Relaxed structures: Fm-3m NbC(100) on P4132 Mo3Al2C(100)

5 cells of NbC(100) on 1 of Mo3Al2C(100), with [031] along [010]; the film is strained by −3.2% and −3.2% in the plane and +0.9% along its normal. The learned potential PET-MAD placed the film on the substrate, for up to three pairs of terminations. DFT then relaxed up to 6 Å on each side of the interface, with the rest of the substrate held and the rest of the film rigid, and the same atoms of each slab alone.

The interface (14 Al, 37 C, 21 Mo and 30 Nb atoms), relaxed in r2SCAN+rVV10:
102
Lattice="6.8465 0 0 0 6.8465 0 0 0 38.4" pbc="T T F"
Al 2.289 1.862 6.968
Mo 6.739 0.859 7.311
Al 4.651 5.839 7.659
Mo 0.247 4.286 7.804
C 5.948 2.663 8.071
Al 2.976 3.885 8.459
Mo 1.985 6.47 8.452
Mo 4.394 1.456 8.779
Mo 0.742 2.014 9.449
Al 6.348 6.327 9.549
C 2.567 0.933 9.893
Mo 5.465 3.733 9.928
Al 1.282 4.637 10.32
Mo 3.78 6.05 10.485
Mo 3.1 2.554 11.101
Al 5.604 1.244 11.253
Mo 1.384 0.321 11.632
C 4.258 4.28 11.61
Al 0.454 2.965 12.046
Mo 5.954 5.47 12.191
Mo 2.567 4.803 12.81
Al 3.881 0.457 12.935
Mo 4.803 3.109 13.348
C 0.844 5.995 13.324
Al 2.223 2.245 13.784
Mo 6.521 0.873 13.861
Mo 0.314 4.257 14.491
Al 4.601 5.569 14.702
C 6.007 2.597 15.021
Mo 2.022 6.617 14.966
Mo 4.381 1.339 15.593
Al 2.685 4.057 15.684
Mo 0.818 2.039 16.243
Al 6.49 6.188 16.363
C 2.595 0.964 16.631
Mo 5.186 3.704 16.653
Mo 3.882 6.185 17.383
Al 0.765 4.149 17.884
Al 5.809 1.276 18.048
Mo 3.156 2.469 18.038
Mo 1.541 6.782 18.104
C 4.193 4.353 18.452
C 4.463 5.352 19.445
C 0.335 3.966 20.036
C 5.803 1.222 20.118
Nb 2.368 4.607 20.06
Nb 3.766 0.489 20.187
Nb 1.008 1.913 20.213
C 3.082 2.528 20.155
Nb 5.183 3.263 20.182
C 1.665 6.667 20.166
Nb 6.458 6.004 20.268
C 2.403 4.616 22.345
C 3.762 0.503 22.37
Nb 5.806 1.202 22.409
C 1.029 1.884 22.367
Nb 3.09 2.567 22.353
C 5.138 3.258 22.379
Nb 0.347 3.951 22.4
C 6.503 5.998 22.379
Nb 1.728 6.665 22.353
Nb 4.432 5.295 22.492
Nb 3.764 0.52 24.635
Nb 1.026 1.879 24.624
C 3.083 2.567 24.64
Nb 5.134 3.251 24.629
C 0.345 3.935 24.646
C 4.451 5.304 24.647
Nb 6.508 5.986 24.61
C 1.712 6.673 24.648
C 5.82 1.196 24.654
Nb 2.393 4.617 24.659
C 3.768 0.511 26.894
Nb 5.822 1.196 26.894
C 1.029 1.88 26.894
Nb 3.083 2.565 26.894
C 5.137 3.25 26.894
Nb 0.344 3.934 26.894
C 2.398 4.619 26.894
Nb 4.452 5.304 26.894
C 6.506 5.988 26.894
Nb 1.714 6.673 26.894
Nb 3.765 0.511 29.105
Nb 1.026 1.881 29.105
Nb 5.134 3.25 29.105
Nb 2.395 4.619 29.105
Nb 6.503 5.988 29.105
C 5.819 1.196 29.17
C 3.081 2.566 29.17
C 0.342 3.935 29.17
C 4.45 5.304 29.17
C 1.712 6.673 29.17
Nb 5.822 1.194 31.267
Nb 3.083 2.563 31.267
Nb 0.345 3.932 31.267
Nb 4.453 5.302 31.267
Nb 1.714 6.671 31.267
C 3.768 0.51 31.516
C 1.03 1.879 31.516
C 5.138 3.249 31.516
C 2.399 4.618 31.516
C 6.507 5.987 31.516

The strained slab of Fm-3m NbC(100) alone (30 C and 30 Nb atoms), relaxed in r2SCAN+rVV10:
60
Lattice="6.8465 0 0 0 6.8465 0 0 0 25.6" pbc="T T F"
C 5.791 1.211 7.116
C 3.053 2.581 7.116
C 0.314 3.95 7.116
C 4.422 5.319 7.116
C 1.684 6.689 7.116
Nb 3.737 0.527 7.309
Nb 0.999 1.896 7.309
Nb 5.107 3.265 7.309
Nb 2.368 4.635 7.309
Nb 6.476 6.004 7.309
C 3.738 0.527 9.389
C 0.999 1.896 9.389
C 5.107 3.265 9.389
C 2.368 4.635 9.389
C 6.476 6.004 9.389
Nb 5.792 1.211 9.49
Nb 3.053 2.581 9.49
Nb 0.314 3.95 9.49
Nb 4.422 5.319 9.49
Nb 1.684 6.689 9.49
Nb 3.737 0.527 11.654
C 5.791 1.212 11.717
Nb 0.999 1.896 11.654
C 3.053 2.581 11.717
Nb 5.107 3.265 11.654
C 0.314 3.95 11.717
Nb 2.368 4.635 11.654
C 4.422 5.319 11.717
Nb 6.476 6.004 11.654
C 1.684 6.689 11.717
C 3.738 0.527 13.94
Nb 5.792 1.211 13.94
C 0.999 1.896 13.94
Nb 3.053 2.581 13.94
C 5.107 3.265 13.94
Nb 0.315 3.95 13.94
C 2.369 4.635 13.94
Nb 4.423 5.319 13.94
C 6.476 6.004 13.94
Nb 1.684 6.689 13.94
Nb 3.735 0.527 16.151
C 5.79 1.212 16.216
Nb 0.996 1.896 16.151
C 3.051 2.581 16.216
Nb 5.104 3.266 16.151
C 0.312 3.951 16.216
Nb 2.366 4.635 16.151
C 4.42 5.32 16.216
Nb 6.473 6.004 16.151
C 1.682 6.689 16.216
Nb 5.792 1.209 18.313
Nb 3.054 2.579 18.313
Nb 0.315 3.948 18.313
Nb 4.423 5.317 18.313
Nb 1.684 6.686 18.313
C 3.739 0.526 18.562
C 1 1.895 18.562
C 5.108 3.264 18.562
C 2.369 4.634 18.562
C 6.477 6.003 18.562

The interface (14 Al, 37 C, 21 Mo and 30 Nb atoms), relaxed in r2SCAN+rVV10:
102
Lattice="6.8465 0 0 0 6.8465 0 0 0 38.4" pbc="T T F"
Al 5.692 1.255 7.124
Mo 3.247 2.55 7.161
C 4.316 4.152 7.46
Al 0.597 3.223 7.719
Mo 1.369 0.498 7.847
Mo 5.711 5.453 8.076
Mo 2.709 4.857 8.665
Al 3.886 0.49 8.775
C 0.84 5.828 9.005
Mo 4.859 3.079 9.311
Al 2.159 2.248 9.627
Mo 6.521 0.754 9.788
Mo 0.316 4.384 10.373
Al 4.653 5.634 10.513
C 6.094 2.552 10.883
Mo 2.025 6.55 10.902
Al 2.97 3.92 11.307
Mo 4.305 1.396 11.476
Mo 0.875 2.063 12.089
Al 6.389 6.389 12.207
C 2.567 0.856 12.606
Mo 5.467 3.755 12.606
Al 1.245 4.68 12.999
Mo 3.814 6.066 13.17
Mo 3.139 2.556 13.78
Al 5.64 1.251 13.976
C 4.254 4.39 14.312
Mo 1.455 0.305 14.385
Al 0.562 2.947 14.726
Mo 6.164 5.41 14.866
Mo 2.43 4.799 15.418
Al 3.998 0.257 15.72
Mo 4.917 3.266 15.933
C 0.727 5.927 16.277
Al 2.373 2.216 16.414
Mo 6.729 1.062 16.531
Mo 0.56 3.926 17.328
C 5.967 2.58 17.702
Al 5.594 5.804 17.723
Mo 1.984 6.726 17.733
Al 3.207 4.261 17.912
Mo 4.355 1.425 18.017
Nb 5.343 3.593 19.57
C 1.868 0.165 19.847
C 0.514 2.937 19.894
C 5.962 5.661 19.943
Nb 6.65 0.876 19.973
C 4.599 1.557 20.034
Nb 2.509 2.267 20.003
C 3.26 4.262 20.001
Nb 1.138 4.973 20.017
Nb 3.942 6.27 20.083
Nb 1.862 0.19 22.175
C 6.662 0.872 22.169
Nb 4.614 1.588 22.188
C 2.548 2.239 22.192
C 5.29 3.615 22.18
Nb 3.246 4.285 22.245
C 1.181 4.985 22.2
Nb 5.976 5.656 22.228
C 3.916 6.356 22.232
Nb 0.474 2.936 22.253
Nb 6.654 0.876 24.435
Nb 3.925 6.356 24.446
C 1.866 0.188 24.468
C 4.605 1.56 24.484
Nb 2.552 2.246 24.455
C 0.497 2.927 24.476
Nb 5.291 3.615 24.505
C 3.237 4.296 24.495
Nb 1.185 4.979 24.452
C 5.975 5.667 24.485
Nb 1.866 0.189 26.731
C 6.659 0.874 26.731
Nb 4.605 1.558 26.731
C 2.551 2.243 26.731
Nb 0.497 2.928 26.731
C 5.29 3.612 26.731
Nb 3.236 4.297 26.731
C 1.182 4.981 26.731
Nb 5.974 5.666 26.731
C 3.92 6.351 26.731
Nb 6.656 0.874 28.942
Nb 2.548 2.243 28.942
Nb 5.287 3.612 28.942
Nb 1.179 4.981 28.942
Nb 3.917 6.351 28.942
C 1.864 0.188 29.007
C 4.603 1.558 29.007
C 0.495 2.927 29.007
C 3.233 4.296 29.007
C 5.972 5.666 29.007
Nb 1.867 0.191 31.104
Nb 4.605 1.56 31.104
Nb 0.497 2.93 31.104
Nb 3.236 4.299 31.104
Nb 5.974 5.668 31.104
C 6.66 0.875 31.353
C 2.552 2.244 31.353
C 5.29 3.613 31.353
C 1.182 4.982 31.353
C 3.921 6.352 31.353

The interface (14 Al, 37 C, 21 Mo and 30 Nb atoms), relaxed in r2SCAN+rVV10:
102
Lattice="6.8465 0 0 0 6.8465 0 0 0 38.4" pbc="T T F"
C 4.33 4.23 6.973
Mo 1.5 0.388 7.183
Al 0.253 2.833 7.161
Mo 5.888 5.295 7.434
Mo 2.732 4.867 7.934
Al 4.029 0.559 7.997
C 0.856 5.922 8.464
Mo 4.791 3.133 8.733
Al 2.182 2.234 8.874
Mo 6.521 0.841 9.041
Mo 0.34 4.337 9.685
Al 4.65 5.667 9.827
Mo 2.036 6.544 10.214
C 6.063 2.545 10.263
Al 2.956 3.916 10.616
Mo 4.283 1.361 10.805
Mo 0.88 2.046 11.409
Al 6.393 6.389 11.537
C 2.566 0.843 11.937
Mo 5.467 3.761 11.917
Al 1.254 4.678 12.323
Mo 3.755 5.991 12.448
Mo 3.086 2.618 13.107
Al 5.614 1.284 13.227
Mo 1.406 0.306 13.658
C 4.313 4.256 13.666
Al 0.51 2.961 14.046
Mo 5.96 5.516 14.163
Mo 2.605 4.816 14.866
Al 3.915 0.501 14.951
Mo 4.86 3.076 15.394
C 0.784 5.964 15.373
Mo 6.519 0.988 15.804
Al 2.31 2.338 15.825
Mo 0.255 4.138 16.525
Al 4.644 5.591 16.696
Mo 2.07 6.705 16.798
C 5.874 2.438 17.195
Mo 4.181 1.276 17.732
Al 2.535 4.274 17.869
Mo 0.977 2.041 18.067
Al 6.681 6.331 18.134
C 3.988 0.833 19.87
C 2.592 4.895 19.968
Nb 1.975 0.083 20.098
C 1.21 2.153 20.106
C 5.321 3.553 20.118
C 6.697 6.273 20.125
Nb 5.985 1.523 20.232
Nb 3.299 2.889 20.172
Nb 0.493 4.233 20.196
Nb 4.638 5.575 20.166
C 1.916 0.118 22.327
Nb 3.954 0.803 22.345
Nb 1.233 2.164 22.329
C 3.274 2.849 22.347
C 0.538 4.222 22.345
C 4.645 5.603 22.313
C 6.017 1.489 22.361
Nb 5.325 3.551 22.395
Nb 2.589 4.907 22.354
Nb 6.711 6.282 22.355
Nb 1.91 0.114 24.595
C 3.965 0.804 24.598
Nb 6.018 1.49 24.593
C 1.227 2.171 24.611
Nb 3.278 2.86 24.605
C 5.334 3.543 24.632
Nb 0.541 4.227 24.583
C 2.595 4.912 24.608
Nb 4.652 5.595 24.585
C 6.702 6.283 24.62
C 1.911 0.119 26.856
Nb 3.965 0.804 26.856
C 6.019 1.488 26.856
Nb 1.226 2.173 26.856
C 3.28 2.858 26.856
Nb 5.334 3.542 26.856
C 0.542 4.227 26.856
Nb 2.596 4.912 26.856
C 4.649 5.596 26.856
Nb 6.703 6.281 26.856
Nb 1.908 0.119 29.067
C 3.963 0.804 29.132
Nb 6.016 1.489 29.067
C 1.224 2.174 29.132
Nb 3.277 2.858 29.067
C 5.332 3.543 29.132
Nb 0.539 4.227 29.067
C 2.593 4.912 29.132
Nb 4.646 5.597 29.067
C 6.701 6.282 29.132
Nb 3.965 0.802 31.229
Nb 1.227 2.171 31.229
Nb 5.335 3.54 31.229
Nb 2.596 4.91 31.229
Nb 6.704 6.279 31.229
C 1.912 0.118 31.478
C 6.019 1.488 31.478
C 3.281 2.857 31.478
C 0.542 4.226 31.478
C 4.65 5.596 31.478
